Relaxed structures from a DFT study of interstitial Cl in a stack of orthorhombic Hf0.5Zr0.5O2 between TiN(111) electrodes with 5.6 more O per nm²

They can include metastable forms and reference structures, such as a clean host or a free molecule. Learned potentials proposed many of the starting structures, and made any amorphous part.

A periodic cell (ClHf36N60O162Ti80Zr36), relaxed in r2SCAN:
375
Lattice="15.1531 0 0 0 10.5307 0 -0.4786 1.3889 25.1728" pbc="T T T"
Ti 1.725 2.534 0.016
Ti 7.696 2.549 0.002
Ti 4.662 2.595 0.011
Ti 9.188 5.133 0.029
Ti 1.697 7.809 0.037
Ti 10.729 7.846 0.012
Ti 4.649 7.876 0.006
Ti 3.171 10.403 0.042
Ti 9.194 10.381 0.028
Ti 3.203 5.158 0.068
N 13.777 0.877 1.026
N 12.252 3.493 0.974
N 1.664 0.807 1.117
N 4.681 0.822 1.113
N 7.696 0.815 1.112
N 10.721 0.815 1.074
N 9.189 3.413 1.14
N 0.187 3.472 1.062
N 6.19 3.466 1.101
N 1.652 6.069 1.109
N 4.686 6.109 1.135
N 7.698 6.074 1.11
N 10.747 6.059 1.061
N 13.787 6.133 1.095
N 0.143 8.739 1.072
N 6.196 8.725 1.099
N 9.223 8.675 1.141
N 12.27 8.757 1.068
N 3.184 3.437 1.163
N 3.17 8.697 1.165
Ti 0.118 1.709 2.249
Ti 12.273 1.73 2.228
Ti 10.733 4.317 2.242
Ti 13.794 4.353 2.222
Ti 13.781 9.637 2.246
Ti 3.16 1.703 2.298
Ti 6.19 1.705 2.297
Ti 9.232 1.693 2.272
Ti 1.658 4.336 2.286
Ti 4.695 4.331 2.319
Ti 7.696 4.316 2.298
Ti 0.123 6.981 2.276
Ti 3.199 6.98 2.326
Ti 6.199 6.961 2.307
Ti 9.226 6.962 2.284
Ti 12.268 6.989 2.29
Ti 1.662 9.602 2.294
Ti 4.683 9.595 2.306
Ti 7.706 9.59 2.291
Ti 10.738 9.601 2.264
N 1.645 2.59 3.521
N 7.712 2.566 3.543
N 10.751 2.584 3.499
N 13.777 2.603 3.482
N 0.133 5.233 3.516
N 9.227 5.201 3.524
N 12.274 5.228 3.488
N 7.715 7.832 3.544
N 1.65 7.861 3.535
N 10.749 7.85 3.52
N 13.782 7.864 3.504
N 0.133 10.493 3.509
N 6.19 10.466 3.542
N 9.228 10.469 3.526
N 12.264 10.5 3.484
N 4.681 2.574 3.552
N 3.171 5.221 3.55
N 6.192 5.2 3.56
N 4.694 7.852 3.564
N 3.168 10.486 3.551
Ti 13.776 0.843 4.728
Ti 0.131 3.477 4.747
Ti 12.265 3.492 4.725
Ti 9.235 8.709 4.738
Ti 12.288 8.748 4.746
Ti 1.624 0.846 4.764
Ti 4.669 0.836 4.804
Ti 7.718 0.794 4.767
Ti 10.76 0.831 4.752
Ti 6.194 3.443 4.787
Ti 3.178 3.475 4.794
Ti 9.24 3.465 4.763
Ti 1.651 6.121 4.775
Ti 4.671 6.114 4.804
Ti 7.704 6.063 4.792
Ti 10.752 6.084 4.756
Ti 13.784 6.106 4.762
Ti 0.117 8.73 4.767
Ti 3.177 8.737 4.8
Ti 6.213 8.688 4.798
N 0.123 1.726 5.928
N 6.183 1.677 5.925
N 12.268 1.744 5.898
N 3.137 1.75 5.935
N 1.632 4.376 5.931
N 10.763 4.374 5.891
N 12.266 7.002 5.924
N 7.715 9.579 5.913
N 10.744 9.641 5.932
N 13.765 9.609 5.919
N 9.254 1.684 5.969
N 4.677 4.298 6.017
N 7.728 4.271 5.988
N 13.769 4.352 5.958
N 6.223 6.902 6.011
N 0.155 7.007 5.973
N 3.198 7.013 5.959
N 9.227 6.954 5.973
N 1.645 9.65 5.975
N 4.705 9.616 6.03
Ti 1.656 2.632 7.011
Ti 13.765 2.58 7.04
Ti 10.787 2.671 6.99
Ti 0.137 5.261 7.044
Ti 3.121 5.267 7.034
Ti 12.209 5.253 7.014
Ti 1.745 7.892 7.044
Ti 10.761 7.895 7.02
Ti 13.765 7.875 7.046
Ti 0.071 10.517 7.027
Ti 12.277 10.531 7.01
Ti 7.672 2.489 7.051
Ti 6.227 5.101 7.095
Ti 9.281 5.191 7.061
Ti 4.711 7.864 7.09
Ti 7.742 7.868 7.071
Ti 9.22 10.441 7.068
Ti 6.241 10.483 7.074
Ti 3.138 10.605 7.1
Ti 4.648 2.482 7.178
O 1.451 0.913 8.246
O 10.886 0.93 8.239
O 3.055 3.579 8.238
O 12.293 3.533 8.317
O 1.61 6.173 8.334
O 10.772 6.187 8.259
O 3.222 8.825 8.298
O 12.29 8.82 8.292
O 9.454 3.449 8.447
O 7.725 5.71 8.419
O 13.88 0.822 8.492
O 6.359 3.356 8.506
O -0.055 3.458 8.523
O 13.959 6.094 8.53
O 6.347 7.926 8.54
O -0.064 8.735 8.534
O 4.492 5.82 8.606
O 9.301 8.46 8.565
O 3.936 1.112 8.764
Cl 8.307 1.077 9.026
O 5.886 10.208 9.104
Hf 5.735 1.62 9.738
Hf 7.636 9.225 9.737
Hf 0.517 1.814 9.781
Hf 8.03 4.205 9.833
Hf 13.453 4.44 9.77
Hf 0.474 7.093 9.807
Hf 13.437 9.7 9.757
Hf 10.662 1.995 9.943
Hf 3.232 4.587 10
Hf 5.702 6.724 10.035
Hf 10.503 7.203 10.009
Hf 3.502 9.918 10.008
O 12.031 5.745 10.611
O 1.882 8.457 10.646
O 1.808 3.182 10.669
O 9.193 5.783 10.746
O 12.102 11.057 10.729
O 1.996 0.632 10.82
O 4.492 3.153 10.761
O 12.001 8.47 10.811
O 12.045 3.184 10.87
O 6.611 5.156 10.884
O 1.865 5.904 10.886
O 4.629 8.373 10.904
O 7.008 2.684 11.026
O 7.116 7.745 11.045
O 14.492 8.474 11.141
O 14.633 11.108 11.099
O 14.511 3.228 11.153
O 9.456 3.329 11.168
O 14.545 5.848 11.154
O 9.375 8.698 11.153
O 7.141 10.491 11.316
O 4.612 0.66 11.371
O 9.796 0.89 11.411
O 4.336 5.862 11.365
Zr 3.086 2.088 12.092
Zr 10.816 4.664 12.071
Zr 13.056 7.151 12.142
Zr 3.061 7.391 12.133
Zr 0.966 9.811 12.119
Zr 10.852 9.807 12.105
Zr 13.172 1.888 12.156
Zr 0.89 4.546 12.197
Zr 8.117 1.632 12.349
O 10.641 6.823 12.287
Zr 5.473 4.244 12.398
Zr 8.448 7.024 12.461
Zr 5.549 9.626 12.527
O 11.794 3.107 13.347
O 12.395 5.586 13.35
O 1.641 3.029 13.441
O 7.119 5.724 13.415
O 11.945 8.504 13.431
O 12.195 11.029 13.371
O 2.117 11.075 13.444
O 6.817 3.089 13.547
O 2.123 5.83 13.456
O 1.623 8.323 13.453
O 6.935 8.372 13.524
O 4.298 2.594 13.72
O 4.339 7.894 13.748
O 7.028 11.025 13.681
O 9.698 5.141 13.79
O 9.724 10.397 13.836
O 14.876 10.367 13.814
O 14.211 2.418 13.875
O -0.206 5.033 13.949
O 14.201 7.659 13.881
O 9.191 2.471 13.967
O 4.747 5.18 14.092
O 9.22 7.811 14.186
O 4.702 10.469 14.185
Hf 13.231 4.14 14.648
Hf 3.048 4.209 14.639
Hf 10.951 6.825 14.575
Hf 0.751 1.526 14.706
Hf 10.854 1.562 14.663
Hf 8.134 4.174 14.725
Hf 0.72 6.803 14.712
Hf 5.873 6.833 14.739
Hf 3.028 9.454 14.675
Hf 13.273 9.488 14.68
Hf 8.143 9.509 14.827
Hf 5.764 1.622 14.868
O 12.219 5.569 15.841
O 11.871 2.926 15.891
O 11.859 8.2 15.902
O 12.21 10.832 15.917
O 1.758 2.922 15.962
O 2.117 5.548 15.979
O 7.16 5.559 15.978
O 1.764 8.176 15.975
O 2.087 10.82 15.981
O 6.825 2.948 16.072
O 6.813 8.194 16.055
O 7.126 10.838 16.112
O 9.859 6.306 16.346
O -0.293 0.993 16.432
O 9.828 1.031 16.413
O 4.165 3.634 16.375
O 9.201 3.654 16.43
O 14.237 3.654 16.433
O 4.122 8.933 16.439
O 14.271 8.925 16.404
O -0.265 6.283 16.466
O 4.803 6.335 16.496
O 4.776 1.066 16.611
O 9.159 8.978 16.562
Zr 13.219 1.903 17.207
Zr 0.737 4.539 17.25
Zr 10.848 4.561 17.151
Zr 13.223 7.187 17.175
Zr 10.851 9.814 17.228
Zr 3.101 1.94 17.303
Zr 8.196 1.898 17.305
Zr 5.765 4.554 17.285
Zr 3.144 7.178 17.272
Zr 8.249 7.153 17.274
Zr 0.74 9.8 17.298
Zr 5.751 9.78 17.33
O 12.212 5.83 18.404
O 11.846 3.191 18.452
O 7.142 5.875 18.545
O 11.876 8.457 18.468
O 12.21 11.099 18.518
O 1.77 3.239 18.574
O 6.831 3.249 18.614
O 2.099 5.856 18.568
O 1.79 8.494 18.583
O 6.823 8.5 18.637
O 2.083 11.133 18.586
O 7.161 11.129 18.608
O 9.785 5.177 18.839
O 14.277 2.512 18.917
O 14.276 7.828 18.909
O 9.223 2.533 18.996
O 4.159 2.567 19.031
O -0.302 5.173 18.965
O 4.727 5.179 18.999
O 4.188 7.828 19.006
O 9.232 7.799 18.988
O -0.295 10.428 19.019
O 9.821 10.422 18.97
O 4.744 10.436 19.064
Hf 13.177 4.246 19.683
Hf 10.918 6.878 19.713
Hf 10.869 1.629 19.768
Hf 0.715 1.65 19.824
Hf 5.82 1.65 19.804
Hf 3.101 4.276 19.846
Hf 8.234 4.289 19.808
Hf 0.711 6.9 19.762
Hf 5.836 6.912 19.804
Hf 8.205 9.518 19.831
Hf 13.185 9.503 19.76
Hf 3.134 9.511 19.855
O 12.185 5.571 20.916
O 11.862 2.953 21.028
O 11.839 8.224 21.028
O 7.115 5.552 21.093
O 7.131 10.822 21.116
O 12.211 10.901 21.126
O 1.713 2.957 21.165
O 6.778 2.959 21.211
O 2.077 5.603 21.161
O 9.712 6.197 21.24
O 1.691 8.229 21.178
O 6.817 8.184 21.246
O 2.136 10.854 21.174
O 14.234 3.617 21.321
O 9.25 3.585 21.44
O -0.341 6.324 21.395
O 4.722 6.263 21.417
O 14.184 8.945 21.415
O 9.741 11.483 21.381
O 4.13 3.624 21.547
O 9.251 8.839 21.486
O -0.303 11.526 21.514
O 4.771 11.549 21.459
O 4.139 8.85 21.557
Zr 8.215 1.898 22.245
Zr 10.835 9.794 22.228
Zr 3.158 1.905 22.28
Zr 13.29 2.056 22.335
Zr 10.855 4.661 22.275
Zr 8.262 7.035 22.311
Zr 3.125 7.08 22.333
Zr 0.619 9.781 22.266
Zr 0.478 4.675 22.356
Zr 5.696 4.663 22.389
Zr 5.705 9.887 22.385
Zr 13.285 7.227 22.503
O 11.725 6.224 23.299
O 14.082 5.464 23.594
O 11.829 3.196 23.717
O 9.515 5.371 23.731
O 11.825 8.732 23.747
O -0.305 3.009 23.803
O 6.991 5.825 23.764
O -0.266 8.405 23.812
O 7.168 11.019 23.79
O 5.702 3.197 23.909
O 1.464 5.736 23.881
O 4.205 5.724 23.861
O 5.7 8.48 23.937
O 1.218 10.923 23.917
O 10.215 10.91 23.937
O 4.197 10.975 23.868
O 13.305 11.143 23.869
O 8.644 2.881 23.981
O 2.715 2.995 23.967
O 8.7 8.216 23.974
O 2.702 8.299 23.962
Ti 10.162 3.948 25.139
Ti 13.378 4.036 25.061
Ti -0.358 6.633 25.092
Ti 13.302 9.27 25.099
Ti -0.302 11.892 25.132
Ti 5.702 11.883 25.147
Ti 11.766 11.905 25.128
Ti 5.67 6.626 25.163
Ti 11.822 6.694 25.161
Ti 7.251 9.221 25.17
